Relaxed surfaces of PdMg7Ca24O32 (C2/m)

Miller indices refer to the conventional cell with roughly a = 11.6 Å, b = 13.1 Å, c = 10.9 Å, beta = 98.8°. A slab's termination, or an adsorbate's site, needn't be the most stable one. Unless it was free, the lattice is the bulk crystal's, which may come from another functional.

A (201) slab (72 Ca, 21 Mg, 96 O and 3 Pd atoms), relaxed in r2SCAN with the first 64 atoms held:
192
Lattice="13.1142 0 0 6.5571 13.1369 0 0 0 27.3722" pbc="T T F"
Mg 13.114 6.553 12.348
Ca 13.114 9.854 12.255
O 11.445 11.627 12.349
O 14.784 11.627 12.349
Pd 0 0 12.389
Mg 3.319 0 12.389
Mg 6.557 0 12.389
Mg 9.795 0 12.389
O 1.606 1.471 12.393
O 4.888 1.51 12.429
O 8.227 1.51 12.429
O 11.508 1.471 12.393
Ca 3.278 3.276 12.402
Ca 9.836 3.276 12.402
Ca 13.114 3.258 12.399
O 4.874 5.047 12.421
O 8.24 5.047 12.421
O 11.48 5.004 12.399
O 14.748 5.004 12.399
Mg 3.279 6.568 12.389
Mg 6.557 6.584 12.43
Mg 9.836 6.568 12.389
O 4.923 8.133 12.379
O 8.191 8.133 12.379
O 11.431 8.09 12.356
O 14.797 8.09 12.356
Ca 6.557 9.879 12.379
Ca 9.835 9.861 12.376
Ca 16.393 9.861 12.376
O 8.164 11.666 12.385
O 18.065 11.666 12.385
Ca 6.557 3.283 12.522
O 13.114 9.856 14.407
O 6.557 6.57 14.618
O 9.85 6.587 14.723
O 13.114 6.581 14.722
O 16.378 6.587 14.723
Ca 4.904 8.231 14.735
Ca 8.21 8.231 14.735
Ca 11.506 8.248 14.718
Ca 14.722 8.248 14.718
Ca 11.503 11.459 14.728
Ca 14.725 11.459 14.728
O 9.842 13.119 14.731
O 13.114 13.125 14.726
O 16.387 13.119 14.731
Ca 1.608 1.605 14.805
Ca 4.904 1.622 14.788
Ca 8.21 1.622 14.788
Ca 11.506 1.605 14.805
O 3.264 3.266 14.801
O 9.85 3.266 14.801
O 13.114 3.272 14.801
Ca 4.89 4.927 14.762
Ca 8.224 4.927 14.762
Ca 11.483 4.927 14.762
Ca 14.745 4.927 14.762
O 6.557 9.865 14.797
O 9.83 9.871 14.792
O 16.399 9.871 14.792
Ca 8.168 11.531 14.795
Ca 18.06 11.531 14.795
O 6.557 3.283 14.905
O 6.557 13.134 15.117
Ca 6.557 13.133 7.413
Ca 6.557 0.041 7.585
O 1.683 1.801 7.637
O 11.432 1.801 7.637
Pd 6.557 3.278 7.594
Ca 6.557 6.519 7.604
Ca 9.835 6.573 7.619
Ca 13.114 6.577 7.613
Ca 16.393 6.573 7.619
O 8.242 11.338 7.635
O 17.986 11.338 7.635
Ca 9.833 13.129 7.591
Ca 16.395 13.129 7.591
O 4.939 1.805 7.663
O 8.175 1.805 7.663
O 4.927 4.75 7.668
O 8.187 4.75 7.668
O 11.477 4.831 7.711
O 14.751 4.831 7.711
O 4.934 8.292 7.702
O 8.18 8.292 7.702
O 11.454 8.321 7.688
O 14.775 8.321 7.688
O 11.486 11.409 7.678
O 14.743 11.409 7.678
Mg 3.247 3.277 7.843
Mg 9.867 3.277 7.843
Mg 13.114 3.299 7.845
Mg 6.557 9.812 7.837
Mg 9.814 9.857 7.84
Mg 13.114 9.889 7.839
Mg 16.415 9.857 7.84
O 0 -0.001 9.568
O 13.114 9.856 9.918
O 3.281 0.018 10.014
O 6.557 0.015 10.032
O 9.833 0.018 10.014
Ca 1.607 1.587 9.973
Ca 11.507 1.587 9.973
Ca 4.958 1.676 10.032
Ca 8.157 1.676 10.032
O 3.264 3.268 9.99
O 9.851 3.268 9.99
O 13.114 3.271 9.993
Ca 4.96 4.887 10.042
Ca 8.154 4.887 10.042
Ca 11.467 4.935 10.035
Ca 14.761 4.935 10.035
O 3.294 6.55 10.03
O 6.557 6.55 10.032
O 9.82 6.55 10.03
Ca 4.925 8.181 10.026
Ca 8.189 8.181 10.026
Ca 11.457 8.192 10.005
Ca 14.771 8.192 10.005
O 6.557 9.865 9.985
O 9.82 9.868 9.985
O 16.409 9.868 9.985
Ca 11.465 11.536 9.995
Ca 14.763 11.536 9.995
Ca 8.161 11.553 9.967
Ca 18.067 11.553 9.967
O 13.114 6.572 10.084
O 6.557 3.28 10.376
O 4.91 1.722 17.132
O 8.204 1.722 17.132
Mg 3.259 3.276 17.144
Mg 6.557 3.272 17.104
Mg 9.855 3.276 17.144
O 4.892 4.844 17.114
O 8.222 4.844 17.114
O 11.484 4.835 17.122
O 14.745 4.835 17.122
Ca 6.557 6.572 17.072
Ca 9.851 6.583 17.106
Ca 13.114 6.597 17.112
Ca 16.377 6.583 17.106
O 4.905 8.314 17.108
O 8.209 8.314 17.108
O 11.529 8.398 17.145
O 14.699 8.398 17.145
Mg 6.557 9.861 17.148
Ca 9.833 13.125 17.137
Ca 13.114 13.107 17.12
Ca 16.395 13.125 17.137
O 1.667 1.762 17.176
O 11.447 1.762 17.176
Mg 13.114 3.289 17.162
Mg 9.813 9.862 17.166
Pd 13.114 9.855 17.156
Mg 16.416 9.862 17.166
O 11.529 11.313 17.154
O 14.699 11.313 17.154
O 8.228 11.366 17.171
O 18 11.366 17.171
Ca 0 -0.001 17.263
O 3.283 3.292 19.332
O 6.557 3.289 19.288
O 9.832 3.292 19.332
O 13.114 3.288 19.334
O 6.557 9.848 19.321
O 9.843 9.846 19.314
O 16.385 9.846 19.314
Ca 4.923 1.659 19.433
Ca 8.191 1.659 19.433
Ca 4.916 4.91 19.416
Ca 8.198 4.91 19.416
Ca 11.476 4.92 19.435
Ca 14.752 4.92 19.435
O 6.557 6.571 19.391
O 9.853 6.587 19.423
O 13.114 6.576 19.404
O 16.376 6.587 19.423
Ca 4.91 8.227 19.425
Ca 8.204 8.227 19.425
O 13.114 13.132 19.411
Ca 1.652 1.672 19.492
Ca 11.462 1.672 19.492
Ca 11.522 8.278 19.545
Ca 14.706 8.278 19.545
Ca 8.213 11.46 19.492
Ca 18.015 11.46 19.492
O 9.852 13.121 19.45
O 16.376 13.121 19.45
Ca 11.524 11.428 19.551
Ca 14.705 11.428 19.551
O 6.557 13.135 19.569
O 13.114 9.854 20.123

A (021) slab (48 Ca, 14 Mg, 64 O and 2 Pd atoms), relaxed in r2SCAN:
128
Lattice="11.5417 0 0 4.0663 12.637 0 0 0 27.695" pbc="T T F"
O 7.286 9.566 7.821
Ca 8.91 10.922 8.199
Ca 15.034 10.977 8.212
Mg 8.138 8.046 8.665
Mg 6.309 1.535 8.838
O 2.304 2.856 8.944
O 7.868 2.619 8.962
O 4.191 9.143 9.008
O 9.833 9.082 9.014
O 10.648 12.301 9
O 8.759 6.244 9.175
O 4.924 12.172 9.306
Ca 9.486 4.176 9.456
Ca 2.695 0.853 9.608
Ca 3.952 3.932 9.633
Ca 6.099 10.227 9.567
Ca 8.914 0.744 9.677
Ca 10.814 7.116 9.667
Ca 5.11 7.231 9.658
Ca 11.603 10.237 9.682
O 13.508 11.192 9.718
O 5.019 1.944 10.22
O 5.745 5.192 10.316
O 8.033 11.518 10.275
O 11.67 5.222 10.413
O 10.707 1.763 10.493
O 7.002 8.183 10.456
O 12.642 8.143 10.56
Ca 1.028 3.164 10.769
Ca 14.557 9.414 10.928
Ca 6.865 3.297 11.011
Mg 7.92 6.368 11.115
Mg 9.797 12.543 11.08
Ca 8.858 9.475 11.176
Pd 4.059 12.526 11.161
Mg 13.346 6.266 11.296
O 7.744 1.094 11.668
O 8.71 4.426 11.696
O 2.897 4.493 11.704
O 3.994 7.468 11.69
O 2.248 1.307 11.755
O 9.734 7.461 11.808
O 10.729 10.707 11.815
O 4.9 10.683 11.887
Ca 3.987 2.384 12.416
Ca 9.717 2.352 12.404
Ca 4.907 5.493 12.421
Ca 6.933 11.827 12.394
Ca 12.739 11.76 12.414
Ca 10.658 5.439 12.459
Ca 5.929 8.632 12.512
Ca 11.677 8.613 12.532
O 4.948 0.222 13.061
O 10.682 0.17 13.088
O 11.715 3.508 13.141
O 6.924 6.518 13.14
O 5.971 3.522 13.157
O 12.68 6.515 13.201
O 7.903 9.818 13.192
O 13.686 9.82 13.19
Ca 1.064 1.486 13.706
Ca 6.814 1.458 13.811
Mg 2.03 4.573 13.812
Mg 4.04 10.876 13.827
Mg 7.807 4.661 13.883
Ca 3.024 7.777 13.884
Mg 9.863 10.995 13.867
Ca 8.774 7.748 13.989
O 8.699 2.72 14.494
O 3.866 5.713 14.538
O 6 12.054 14.503
O 11.759 12.052 14.505
O 2.913 2.716 14.555
O 9.664 5.727 14.554
O 4.889 9.012 14.634
O 10.697 9.064 14.606
Ca 3.908 0.602 15.183
Ca 9.702 0.621 15.163
Ca 10.72 3.795 15.236
Ca 4.93 3.742 15.274
Ca 5.85 6.85 15.279
Ca 11.662 6.882 15.291
Ca 6.971 10.044 15.301
Ca 12.706 10.112 15.281
O 9.004 11.189 15.808
O 11.645 1.773 15.887
O 7.589 7.927 15.939
O 14.716 11.164 15.88
O 5.844 1.767 16.005
O 6.94 4.741 15.991
O 12.669 4.808 15.999
O 13.634 8.14 16.027
Mg 8.033 2.969 16.399
Pd 9.845 9.345 16.534
Ca 5.045 12.396 16.519
Mg 1.917 2.866 16.58
Mg 4.106 9.328 16.615
Ca 2.972 5.937 16.684
Ca 10.888 12.458 16.767
Ca 8.809 6.071 16.926
O 8.737 1.092 17.135
O 2.835 1.052 17.239
O 10.672 7.471 17.202
O 9.709 4.013 17.282
O 4.092 4.042 17.379
O 5.87 10.353 17.42
O 4.818 7.291 17.475
Ca 4.727 2.003 18.037
Ca 10.565 2.119 18.028
Ca 12.464 8.49 18.018
O 11.937 10.679 17.977
Ca 13.842 11.634 18.013
Ca 5.886 5.303 18.062
Ca 7.142 8.381 18.087
Ca 7.805 11.644 18.127
Ca 11.893 5.059 18.239
O 8.98 9.699 18.389
O 1.078 2.991 18.52
O 5.646 0.092 18.687
O 11.545 0.153 18.681
O 13.511 6.615 18.733
O 3.255 9.571 18.695
O 7.534 6.379 18.751
Mg 3.528 7.699 18.857
Mg 1.7 1.188 19.03
Ca 4.993 10.949 19.496
Ca 10.411 10.895 19.483
O 6.617 12.305 19.874

A (11-1) slab (48 Ca, 14 Mg, 64 O and 2 Pd atoms), relaxed in r2SCAN with the first 52 atoms held:
128
Lattice="8.7349 0 0 -2.2358 13.0854 0 0 0 29.349" pbc="T T F"
Mg 3.813 2.445 11.995
Ca 3.266 5.734 12.024
Mg 2.695 8.987 11.995
Ca 2.124 12.241 11.966
O 5.612 1.128 12.311
O 5.087 4.352 12.446
O 4.523 7.697 12.378
O 3.967 10.899 12.412
Ca 6.924 3.023 12.928
Ca 6.406 6.324 12.913
Ca 5.838 9.596 12.885
Ca 5.263 12.863 12.88
O 0.077 1.757 13.324
O -1.029 8.295 13.354
O -1.587 11.496 13.395
O -0.455 4.938 13.495
Ca 1.878 0.388 13.769
Mg 1.382 3.652 13.761
Ca 0.807 6.97 13.84
Mg 0.25 10.25 13.779
O 3.105 2.373 14.132
O 2.087 8.943 14.114
O 2.635 5.573 14.237
O 1.444 12.034 14.203
Ca 4.974 0.898 14.651
Ca 4.505 4.225 14.685
Ca 3.94 7.556 14.686
Ca 3.391 10.811 14.663
O 6.142 2.659 15.056
O 5.257 9.509 15.139
O 5.868 6.136 15.247
O 4.72 12.667 15.193
Ca 8.123 1.61 15.55
Pd 7.625 4.889 15.572
Ca 7.128 8.168 15.594
Mg 6.507 11.432 15.572
O 0.647 3.643 15.896
O 1.258 0.269 16.005
O -0.44 10.198 15.95
O 0.373 7.12 16.088
Ca 2.576 2.223 16.457
Ca 2.011 5.554 16.458
Ca 1.541 8.88 16.492
Ca 0.889 12.054 16.481
O 3.88 4.206 16.907
O 2.836 10.83 16.941
O 4.429 0.836 17.029
O 3.41 7.406 17.012
Ca 5.709 2.809 17.304
Mg 5.133 6.127 17.382
Ca 4.637 9.391 17.374
Mg 4.03 12.614 17.365
Ca 3.974 12.74 7.516
Ca 4.991 6.169 7.559
O 6.656 4.978 8.022
O 5.624 11.518 7.99
O 7.275 1.29 8.26
Ca -0.544 3.346 8.319
O 6.015 7.83 8.305
Ca -1.661 9.809 8.31
Pd 0.29 0.109 8.385
Mg -1.051 6.607 8.747
O 1.365 1.948 8.783
O 0.185 8.425 8.85
O -0.325 11.81 8.816
O 0.734 5.271 8.984
Ca 3.178 0.643 9.285
Ca 1.465 10.353 9.324
Ca 2.576 3.828 9.378
Ca 2.027 7.17 9.355
O 2.784 12.316 9.362
O 3.875 5.776 9.467
O 4.448 2.486 9.957
O 3.324 9.033 9.97
Ca 5.716 4.449 10.14
Ca 4.613 11.061 10.133
Mg 5.184 7.981 10.201
Mg 6.386 1.349 10.267
O 7.545 3.136 10.612
O 6.421 9.689 10.589
O 7.022 6.471 10.708
O 5.726 13.039 10.798
Ca -1.065 11.689 11.046
Ca 0.639 1.786 11.053
Ca -0.43 8.406 11.136
Ca 0.123 5.076 11.159
O 2.558 0.524 11.495
O 1.463 7.093 11.57
O 0.888 10.288 11.588
O 2.016 3.73 11.651
O 6.926 4.838 17.655
O 7.495 1.412 17.809
O 6.401 7.949 17.827
O 5.811 11.372 17.765
Ca 0.108 3.448 18.205
Ca -0.404 6.74 18.248
Ca -0.976 9.993 18.249
Ca 0.659 0.165 18.283
O 2.016 2.106 18.742
O 1.343 5.335 18.682
O 0.248 11.906 18.716
O 0.96 8.679 18.8
Mg 3.831 0.929 19.191
Ca 3.254 4.068 19.167
Mg 2.747 7.514 19.224
Ca 2.167 10.648 19.218
O 5.092 2.659 19.518
O 3.995 9.203 19.566
O 4.439 6.042 19.711
O 3.323 12.598 19.775
Ca 6.979 1.394 20.048
Ca 6.35 4.576 19.958
Ca 5.246 11.136 20.021
Ca 5.894 7.933 20.068
O -0.439 3.241 20.423
O 7.479 6.426 20.454
O -1.518 9.773 20.473
O 6.376 13.015 20.499
Mg 1.619 2.205 20.788
Mg 0.554 8.78 20.826
Ca 0.583 5.278 20.908
Ca -0.524 11.832 20.94
O 2.956 0.7 21.129
O 1.853 7.224 21.141
O 2.425 4.015 21.356
O 1.333 10.591 21.402
Ca 3.418 5.893 21.726
Ca 2.296 12.494 21.766

A (11-2) slab (72 Ca, 21 Mg, 96 O and 3 Pd atoms), relaxed in r2SCAN with the first 80 atoms held:
192
Lattice="8.7349 0 0 -3.3455 19.3457 0 0 0 29.6225" pbc="T T F"
Ca 1.878 2.338 12.018
Pd -1.11 7.188 12.029
Ca 4.637 12.037 12.039
Mg 1.585 16.86 12.029
O 0.313 14.93 12.348
O 0.649 0.363 12.402
O 6.142 4.924 12.374
O 3.41 10.058 12.436
Ca 4.974 3.139 12.649
Ca 2.011 8.133 12.607
Ca -0.983 12.932 12.639
Ca 4.728 17.754 12.63
O 0.647 6.15 12.791
O 3.413 15.803 12.861
O 3.68 1.161 12.953
O 6.439 10.929 12.959
Ca -0.612 4.133 13.221
Mg -0.86 18.693 13.219
Mg 5.133 9.007 13.253
Ca 2.156 13.848 13.258
O 3.88 7.046 13.522
O -2.139 16.72 13.547
O 6.956 2.115 13.64
O 0.904 11.888 13.668
Ca 5.627 0.195 13.833
Ca 2.576 5.037 13.837
Ca -0.408 9.899 13.795
Ca 5.296 14.725 13.866
O 6.97 7.911 13.976
O 0.977 17.602 14.014
O 1.258 3.055 14.139
O 3.977 12.719 14.161
Mg 0.008 1.108 14.448
Ca 5.709 5.895 14.407
Mg 2.703 10.781 14.448
Ca -0.303 15.667 14.488
O 1.429 8.843 14.734
O 4.147 18.508 14.756
O 4.429 3.96 14.882
O -1.564 13.652 14.919
Ca 0.11 6.838 15.03
Ca 3.124 2.022 15.063
Ca 5.814 11.664 15.1
Ca 2.83 16.526 15.058
O 4.502 9.675 15.227
O 1.795 0.102 15.256
O 7.545 4.843 15.348
O 1.526 14.516 15.374
Ca 3.25 7.714 15.637
Mg 0.272 12.556 15.642
Mg 6.265 2.87 15.676
Ca -2.717 17.43 15.675
O 5.072 1.055 15.942
O -1.033 10.633 15.936
O 1.993 5.759 16.034
O 4.759 15.413 16.104
Ca 0.432 18.424 16.246
Ca 0.678 3.808 16.265
Ca 6.389 8.63 16.256
Ca 3.395 13.43 16.289
O 8.102 1.854 16.494
O 5.093 6.633 16.547
O 1.996 11.505 16.459
O -0.736 16.638 16.522
Mg 3.821 4.702 16.867
Ca 0.768 9.526 16.856
Pd -2.219 14.375 16.867
Ca 3.528 19.224 16.877
O 2.549 2.772 17.186
O -0.461 7.55 17.24
O 5.033 12.112 17.212
O 2.301 17.245 17.274
Ca 0.901 15.321 17.445
Ca 1.253 0.774 17.477
Ca 6.964 5.596 17.468
Ca 3.864 10.326 17.487
O -0.462 13.337 17.629
O 5.649 3.645 17.699
O 2.57 8.349 17.791
O 5.329 18.117 17.797
O 3.993 16.879 7.507
O 1.245 7.213 7.581
Ca 3.213 0.631 7.757
Ca 5.944 10.289 7.801
Ca 2.956 15.103 7.847
Ca 0.218 5.422 7.869
O 7.527 3.496 8.192
O 4.83 8.499 8.228
O 1.544 13.179 8.183
O -1.244 18.198 8.176
Ca 3.229 6.627 8.299
Ca -2.783 16.301 8.263
O 5.153 0.238 8.55
O -0.834 9.976 8.58
Mg 6.487 1.804 8.712
Mg 0.507 11.517 8.722
O 2.013 4.582 8.937
O 4.777 14.255 8.927
Ca 0.652 2.657 9.078
Ca 3.424 12.364 9.073
Ca 0.317 17.014 9.109
Ca 6.347 7.294 9.175
Ca 3.499 18.094 9.289
O 8.07 0.787 9.414
O 4.969 5.469 9.383
Ca 0.823 8.493 9.35
O 2.106 10.505 9.408
O -1.037 15.178 9.369
O 2.596 1.64 9.695
O 5.306 11.265 9.735
Mg 3.708 3.789 9.802
Mg -2.256 13.53 9.81
O 2.241 16.067 9.955
O -0.46 6.403 10.057
Ca -2.168 18.951 10.135
Ca 6.858 4.414 10.215
Ca 3.892 9.306 10.157
Ca 0.883 14.158 10.159
O 5.511 2.545 10.408
O -0.486 12.317 10.425
O 2.61 7.306 10.476
O 5.295 16.977 10.459
Ca 4.375 0.519 10.763
Mg 1.343 5.461 10.808
Ca -1.584 10.248 10.798
Mg 4.02 15.132 10.814
O 0.06 3.418 11.121
O 2.849 13.192 11.119
O -0.193 17.884 11.193
O 5.9 8.197 11.261
Ca 7.502 1.384 11.504
Ca 4.471 6.258 11.475
Ca 1.567 11.196 11.508
Ca -1.565 15.999 11.456
O 3.084 4.324 11.68
O 0.336 9.413 11.66
O 5.881 14.012 11.713
O 2.818 18.751 11.696
Ca -1.71 11.343 18.025
Ca 4.42 1.706 18.081
Mg 1.365 6.51 18.088
Mg 4.1 16.249 18.078
O 0.119 4.591 18.407
O 5.781 9.312 18.37
O 2.738 14.191 18.391
O -0.205 19.095 18.381
Ca 1.4 12.227 18.624
Ca 7.522 2.56 18.664
Ca 4.485 7.323 18.711
Ca -1.488 17.052 18.654
O 5.891 15.104 18.8
O 3.17 5.418 18.899
O 6.236 0.573 19.11
O 0.161 10.229 19.052
Ca 4.712 13.147 19.24
Ca 2.017 3.513 19.272
Mg -1.082 8.273 19.339
Mg 1.679 17.977 19.344
O 0.395 16.129 19.64
O 0.682 1.382 19.654
O 6.411 6.454 19.656
O 3.373 11.128 19.805
Ca 2.012 9.09 19.881
Ca 4.778 18.793 19.928
O 0.742 7.226 19.988
O 3.502 16.877 19.986
Ca 5.047 4.397 20.137
O 6.424 11.943 20.126
Ca -0.97 14.032 20.134
O 3.713 2.282 20.202
Mg 5.235 10.004 20.236
Mg 2.58 0.329 20.253
Ca 2.207 15.072 20.404
Ca -0.525 5.408 20.469
O -2.036 18.031 20.728
O 7.086 3.193 20.82
O 3.924 8.357 20.764
O 0.955 12.748 20.831
Ca 5.407 1.288 21.149
O 6.87 9.127 21.087
Ca -0.669 10.961 21.096
O 0.894 18.797 21.1
Mg 2.799 12.34 21.241
Ca 5.248 15.73 21.232
Pd 0.279 2.765 21.26
Ca 2.529 6.156 21.297
O 3.863 13.906 21.31
Ca 5.63 7.352 21.731
Ca -0.382 17.012 21.705
O 1.006 4.518 21.818
O -1.529 15.183 21.848
O 4.485 5.531 21.86
